Relaxed structures from a DFT study of N on O's site in amorphous In-Zn oxide (In:Zn = 2:1)

They can include metastable forms and reference structures, such as a clean host or a free molecule. Learned potentials proposed many of the starting structures, and made any amorphous part.

A periodic cell (In48NO95Zn24, charge -1), relaxed in HSE06:
168
Lattice="13.0111 0 0 0 13.0111 0 0 0 13.0111" pbc="T T T"
In 12.136 8.105 0.114
O 4.931 6.191 0.152
O 8.231 6.432 0.224
In 1.953 9.611 0.278
O 7.954 2.795 0.369
Zn 1.688 6.351 0.353
O 5.634 8.919 0.39
O 4.111 3.539 0.469
In 11.968 4.097 0.775
In 2.062 12.78 0.791
O 11.017 1.999 0.905
O 6.666 11.393 0.884
In 2.065 3.086 0.972
O 12.782 6.073 0.975
Zn 5.959 2.94 1.078
O 2.711 7.908 1.166
Zn 6.651 0.208 1.325
O 10.7 11.185 1.262
O 0.093 12.591 1.323
In 6.437 7.117 1.373
O 3.154 11.107 1.384
In 9.272 9.589 1.533
Zn 5.078 10.435 1.456
O 10.763 8.133 1.638
O 0.338 9.448 1.578
O 10.146 4.548 1.841
O 6.345 4.799 1.851
O 2.214 5.052 1.879
In 9.549 6.525 1.916
O 2.548 1.366 2.014
In 9.234 2.504 1.999
In 4.248 5.26 2.121
O 0.284 3.156 2.298
O 8.312 0.632 2.397
In 12.308 1.281 2.527
O 8.016 7.909 2.545
Zn 9.623 12.297 2.561
O 5.868 1.534 2.651
In 12.384 10.976 2.715
Zn 0.494 5.49 2.803
Zn 1.582 8.351 2.762
O 5.004 7.047 2.954
O 8.914 10.614 3.289
In 3.963 1.732 3.449
O 5.154 10.249 3.371
Zn 3.021 11.182 3.369
O 11.275 12.629 3.506
O 10.655 2.271 3.618
O 8.196 3.411 3.722
Zn 6.539 4.515 3.729
O 4.581 3.809 3.842
O 0.735 7.099 3.915
O 9.911 6.415 4.009
O 2.586 9.39 4.039
In 7.075 10.432 4.021
O 1.031 11.673 3.959
In 10.252 4.258 4.167
In 7.337 1.466 4.262
O 12.271 4.883 4.258
O 12.114 9.471 4.339
O 3.742 12.792 4.25
In 4.541 8.492 4.403
Zn 8.165 7.355 4.575
O 12.887 1.412 4.677
In 11.696 7.351 4.65
In 0.682 3.386 4.829
O 2.504 2.163 4.932
O 6.757 12.198 5.127
O 6.987 5.783 5.151
O 6.906 8.721 5.22
In 1.582 0.304 5.275
In 10.874 0.784 5.252
O 2.178 4.749 5.432
In 1.032 10.149 5.426
O 8.865 1.034 5.556
In 1.752 6.661 5.792
Zn 10.813 10.006 5.756
O 6.413 2.603 5.852
In 3.938 3.708 5.891
O 3.878 7.191 5.876
In 4.667 11.902 5.875
O 9.946 8.264 6.038
O 9.82 4.318 6.218
O 4.628 9.886 6.235
O 10.303 11.78 6.232
O 2.461 11.655 6.318
In 7.724 4.284 6.426
O 12.597 6.745 6.474
Zn 5.679 6.539 6.644
O 1.58 8.561 6.631
In 8.313 12.336 6.625
O 12.981 3.571 6.801
Zn 6.378 9.376 7.021
O 12.491 10.249 6.982
O 0.578 0.353 7.227
In 11.57 4.947 7.246
O 5.048 4.826 7.293
O 3.973 2.281 7.419
O 10.935 1.027 7.582
Zn 12.865 8.355 7.613
In 3.432 8.625 7.623
O 5.223 12.738 7.643
In 5.972 1.774 7.79
O 7.659 6.126 7.756
In 9.296 7.37 7.777
O 7.481 10.732 7.83
In 11.778 12.003 7.937
In 12.655 2.092 8.131
O 5.424 8.051 8.078
O 7.857 0.56 8.235
O 7.608 3.308 8.345
In 2.092 12.105 8.277
O 10.838 6.312 8.554
O 2.609 6.777 8.551
In 9.383 2.119 8.653
Zn 3.859 5.294 8.755
Zn 2.975 2.138 9.007
O 11.046 3.465 8.99
O 2.601 10.15 8.971
Zn 8.722 10.263 9.281
O 10.366 11.372 9.306
In 6.384 12.153 9.252
In 7.074 5.025 9.479
O 9.475 8.546 9.498
O 12.993 8.506 9.506
O 0.336 12 9.471
O 2.942 0.307 9.686
O 0.975 2.24 9.683
O 5.807 1.166 9.97
Zn 5.365 7.81 10.025
O 3.348 3.771 10.054
O 0.112 5.493 10.138
O 5.275 5.856 10.076
In 1.57 7.093 10.319
Zn 9.452 12.63 10.339
In 11.033 5.38 10.397
Zn 11.216 8.757 10.358
In 0.621 10.238 10.464
O 8.753 5.653 10.601
Zn 3.628 10.293 10.622
O 7.844 11.5 10.612
N 9.201 1.466 10.731
Zn 0.996 0.551 10.816
In 1.345 4.005 10.799
O 6.914 8.608 10.761
O 3.65 8.374 10.934
O 5.118 11.45 10.936
In 4.316 0.417 11.336
O 6.653 3.884 11.302
In 7.227 1.838 11.412
In 8.676 7.678 11.438
O 12.165 0.32 11.608
O 10.846 7.243 11.617
In 4.505 4.715 11.719
O 2.458 5.636 11.73
In 10.919 1.921 11.841
O 11.99 10.02 11.806
O 2.054 10.993 11.795
O 10.636 4.06 12.031
O 0.963 8.1 12.079
In 6.836 10.277 12.087
O 2.473 0.937 12.2
In 8.445 4.553 12.41
O 0.546 3.304 12.568
O 8.69 9.401 12.635
Zn 4.143 7.848 12.702
O 5.799 1.11 12.76
Zn 11.798 11.789 12.757

A periodic cell (In48O96Zn24), relaxed in r2SCAN:
168
Lattice="13.0111 0 0 0 13.0111 0 0 0 13.0111" pbc="T T T"
O 4.92 6.213 0.147
In 12.121 8.179 0.112
O 8.21 6.516 0.231
O 7.912 2.795 0.316
In 2.006 9.64 0.311
Zn 1.658 6.358 0.375
O 5.616 8.945 0.354
O 4.094 3.534 0.469
In 11.911 4.153 0.721
O 11.038 2.077 0.769
In 2.042 12.778 0.794
In 2.024 3.114 0.95
O 12.763 6.114 0.976
O 6.741 11.353 0.987
Zn 5.931 2.943 1.109
O 2.713 7.887 1.168
O 0.027 12.649 1.227
Zn 6.631 0.18 1.362
In 6.424 7.164 1.372
O 3.192 11.14 1.401
O 10.667 11.169 1.358
Zn 5.086 10.433 1.461
O 0.359 9.466 1.588
In 9.24 9.601 1.595
O 10.779 8.153 1.704
O 6.361 4.805 1.808
In 9.24 2.476 1.913
O 10.115 4.561 1.865
O 2.202 5.065 1.875
In 9.532 6.549 1.924
O 2.418 1.389 2.048
In 4.241 5.276 2.107
O 0.222 3.306 2.324
O 8.304 0.622 2.386
In 12.3 1.345 2.488
O 5.837 1.536 2.627
O 7.997 7.966 2.574
Zn 9.614 12.305 2.649
In 12.386 10.996 2.713
Zn 0.463 5.381 2.837
Zn 1.562 8.304 2.756
O 5.012 7.053 2.96
In 3.926 1.757 3.427
O 5.121 10.259 3.378
O 8.963 10.613 3.417
Zn 3.051 11.167 3.381
O 11.303 12.658 3.517
O 10.637 2.248 3.552
O 8.165 3.387 3.661
Zn 6.55 4.544 3.693
O 4.579 3.836 3.82
O 0.697 7.026 3.878
O 1.06 11.697 3.906
O 9.885 6.4 4.026
O 2.571 9.359 4.024
In 7.062 10.429 3.998
In 10.178 4.22 4.134
In 7.313 1.464 4.245
O 3.725 12.813 4.237
O 12.122 9.513 4.341
In 4.55 8.486 4.426
O 12.193 4.849 4.543
Zn 8.167 7.374 4.605
In 11.664 7.428 4.575
O 12.89 1.444 4.678
O 2.518 2.185 4.963
In 0.704 3.374 4.97
O 6.995 5.776 5.125
O 6.732 12.227 5.089
O 6.873 8.714 5.226
In 1.583 0.311 5.262
In 10.877 0.802 5.261
In 1.042 10.173 5.399
O 8.854 1.046 5.544
O 2.177 4.767 5.522
O 6.372 2.616 5.841
In 1.766 6.707 5.798
Zn 10.791 10.019 5.75
In 3.988 3.729 5.895
O 3.901 7.173 5.901
In 4.666 11.927 5.876
O 9.931 8.267 5.999
O 9.813 4.154 6.216
O 4.623 9.899 6.249
O 2.466 11.663 6.302
O 10.289 11.769 6.258
In 7.719 4.266 6.424
O 12.587 6.908 6.455
O 1.607 8.611 6.639
In 8.29 12.323 6.58
Zn 5.716 6.549 6.658
In 11.648 5.051 6.873
O 12.997 3.546 6.974
Zn 6.38 9.383 7.029
O 12.521 10.306 6.965
O 0.551 0.322 7.26
O 5.09 4.829 7.345
O 3.964 2.267 7.403
O 10.905 1.001 7.554
Zn 12.899 8.461 7.636
O 7.624 6.133 7.703
In 9.327 7.314 7.746
In 3.447 8.646 7.652
O 5.237 12.727 7.665
In 5.961 1.772 7.79
O 7.479 10.74 7.836
In 11.757 11.988 7.975
O 5.438 8.063 8.096
O 7.843 0.549 8.208
In 12.617 2.033 8.261
In 2.077 12.095 8.268
O 7.625 3.294 8.37
O 10.687 5.945 8.438
O 2.572 6.798 8.536
In 9.334 2.014 8.646
Zn 3.847 5.35 8.748
Zn 3.009 2.175 9.003
O 2.571 10.167 9.018
Zn 8.681 10.23 9.276
In 6.453 12.173 9.274
In 7.029 5.056 9.441
O 9.467 8.498 9.44
O 10.478 11.115 9.378
O 12.925 8.575 9.519
O 11.086 2.9 9.576
O 0.36 12.095 9.621
O 3.024 0.297 9.655
O 1.056 2.216 9.72
O 5.795 1.177 9.977
O 3.346 3.815 10.038
Zn 5.398 7.869 10.046
O 5.249 5.925 10.082
O 0.071 5.539 10.154
In 1.534 7.14 10.312
Zn 11.122 9.1 10.326
In 11.006 5.545 10.433
O 8.683 5.732 10.592
In 0.65 10.249 10.554
Zn 3.668 10.318 10.63
Zn 1.256 0.507 10.718
O 9.011 1.434 10.735
O 6.947 8.739 10.698
O 7.964 11.567 10.65
Zn 9.733 12.417 10.684
In 1.323 4.036 10.783
O 3.653 8.401 10.913
O 5.181 11.446 10.96
O 6.591 3.923 11.284
In 4.324 0.393 11.357
In 8.675 7.742 11.42
O 11.335 0.109 11.5
In 7.123 1.879 11.451
In 10.883 2.116 11.608
O 10.843 7.388 11.572
In 4.479 4.741 11.712
O 2.419 5.669 11.74
O 2.119 11.078 11.841
O 11.979 10.089 11.881
O 10.512 4.218 12.044
O 0.973 8.227 12.042
In 6.871 10.338 12.109
O 2.461 0.98 12.205
In 8.343 4.629 12.416
O 0.485 3.292 12.535
Zn 4.121 7.854 12.674
O 8.727 9.452 12.65
O 5.753 1.058 12.809
Zn 11.671 11.812 12.842
